Relaxed point defects in ZrGeSi (Cmcm)

Each is one defect in a periodic cell, named by the atoms that it adds and removes. Nearby atoms may have rearranged, and its site needn't be the most stable one. Unless it was free, the lattice is the bulk crystal's, which may come from another functional.

One interstitial H atom (Ge4HSi4Zr4), relaxed in r2SCAN with the lattice free:
13
Lattice="7.5691 -0.0174 0 11.3536 -0.0261 3.7272 1.9083 -7.5726 0" pbc="T T T"
Zr 5.641 -5.999 0.906
Zr 9.426 -6.008 0.886
Ge 7.51 -3.799 0.88
Ge 11.295 -3.807 0.912
Si 5.604 -0.775 0.899
Si 9.389 -0.784 0.893
Si 15.157 -6.895 2.76
Si 11.306 -6.834 2.76
H 14.006 -5.648 2.76
Ge 9.4 -3.794 2.76
Ge 13.165 -3.716 2.76
Zr 11.283 -1.562 2.76
Zr 15.097 -1.62 2.76
